Relaxed surfaces of WRu2Ir (Ama2)

Miller indices refer to the conventional cell with roughly a = 4.4 Å, b = 9.5 Å, c = 5.5 Å. A slab's termination, or an adsorbate's site, needn't be the most stable one. Unless it was free, the lattice is the bulk crystal's, which may come from another functional.

A (100) slab (6 Ir, 12 Ru and 6 W atoms), relaxed in r2SCAN:
24
Lattice="5.4732 0 0 2.7366 4.7512 0 0 0 25.6255" pbc="T T F"
Ru 5.476 1.592 7.426
Ru 4.115 3.937 7.432
Ir 6.837 3.937 7.421
W 2.711 1.592 7.509
Ru 1.374 0.806 9.512
Ir 4.11 0.796 9.543
Ru 2.739 3.164 9.521
W 5.461 3.16 9.536
Ru 5.484 1.575 11.718
Ru 4.101 3.956 11.708
Ir 6.858 3.957 11.714
W 2.728 1.59 11.76
Ru 1.365 0.795 13.917
Ir 4.122 0.794 13.912
Ru 2.748 3.177 13.908
W 5.465 3.161 13.865
W 2.724 1.591 16.09
Ru 5.476 1.587 16.105
Ru 4.111 3.945 16.113
Ir 6.847 3.955 16.083
W 5.447 3.159 18.116
Ru 1.378 0.814 18.193
Ir 4.1 0.815 18.204
Ru 2.74 3.159 18.199

A (010) slab (6 Ir, 12 Ru and 6 W atoms), relaxed in r2SCAN:
24
Lattice="4.3542 0 0 0 5.4732 0 0 0 27.407" pbc="T T F"
Ru 1.089 1.343 7.469
Ir 1.089 4.108 7.481
Ru 3.266 0.024 8.142
W 3.266 2.734 8.221
Ru 1.089 2.734 9.743
W 1.089 5.467 9.716
Ir 3.266 1.379 10.522
Ru 3.266 4.097 10.497
Ir 1.089 1.378 12.127
Ru 1.089 4.103 12.134
Ru 3.266 2.742 12.901
W 3.266 5.466 12.937
Ru 1.089 0.005 14.506
W 1.089 2.729 14.47
Ru 3.266 1.367 15.273
Ir 3.266 4.115 15.28
Ru 1.089 1.361 16.91
Ir 1.089 4.116 16.885
W 3.266 2.731 17.691
Ru 3.266 5.471 17.664
W 1.089 5.47 19.186
Ru 1.089 2.76 19.265
Ir 3.266 1.372 19.926
Ru 3.266 4.079 19.938

A (011) slab (6 Ir, 12 Ru and 6 W atoms), relaxed in r2SCAN with the first 8 atoms held:
24
Lattice="4.3542 0 0 0 5.4829 0 0 0 27.4029" pbc="T T F"
Ru 3.266 1.374 12.113
Ru 3.266 4.113 12.121
W 1.089 2.74 12.897
Ru 1.089 5.472 12.911
Ir 3.266 2.741 14.498
W 3.266 5.465 14.486
Ir 1.089 1.366 15.29
Ru 1.089 4.105 15.284
Ru 3.266 1.389 7.467
Ru 3.266 4.102 7.457
W 1.089 0.009 8.215
Ru 1.089 2.734 8.151
Ir 3.266 0.012 9.746
W 3.266 2.734 9.708
Ru 1.089 1.369 10.514
Ir 1.089 4.12 10.534
Ru 3.266 1.363 16.889
Ru 3.266 4.095 16.886
Ru 1.089 2.707 17.664
W 1.089 5.476 17.665
W 3.266 2.723 19.172
Ir 3.266 0.014 19.266
Ru 1.089 1.329 19.924
Ir 1.089 4.101 19.912

A (122) slab (10 Ir, 20 Ru and 10 W atoms), relaxed in r2SCAN with the first 8 atoms held:
40
Lattice="5.4829 0 0 2.7317 9.9161 0 0 0 23.4349" pbc="T T F"
Ru 4.11 1.333 11.548
Ru 2.743 6.292 11.547
W 5.474 6.298 11.535
Ir 1.365 1.33 11.554
W 2.75 3.626 11.889
Ir 5.474 3.62 11.9
Ru 4.102 8.581 11.895
Ru 6.841 8.585 11.887
Ru 1.307 3.596 7.447
Ru 5.482 8.534 7.415
Ir 4.152 3.617 7.46
W 2.696 8.616 7.544
Ru 1.387 0.891 7.767
Ru 4.088 0.901 7.764
Ir 2.72 5.852 7.78
W 5.491 5.966 7.81
Ru 2.73 2.472 9.449
W 5.475 2.498 9.435
Ir 4.102 7.419 9.467
Ru 6.836 7.414 9.461
Ru 1.346 4.745 9.778
Ru 4.103 4.745 9.794
Ir 2.717 9.721 9.808
W 5.481 9.719 9.774
W 2.743 0.188 13.628
Ru 5.503 0.206 13.652
Ru 4.096 5.165 13.669
Ir 6.859 5.165 13.657
Ru 1.365 2.509 13.983
Ru 4.117 2.509 13.976
W 2.751 7.443 13.958
Ir 5.469 7.436 13.986
W 2.755 3.907 15.612
Ru 5.487 4.089 15.681
Ru 4.134 9.005 15.675
Ir 6.839 9.016 15.669
W 5.502 1.32 15.875
Ir 2.736 1.35 15.99
Ru 4.01 6.288 15.983
Ru 6.943 6.318 15.982
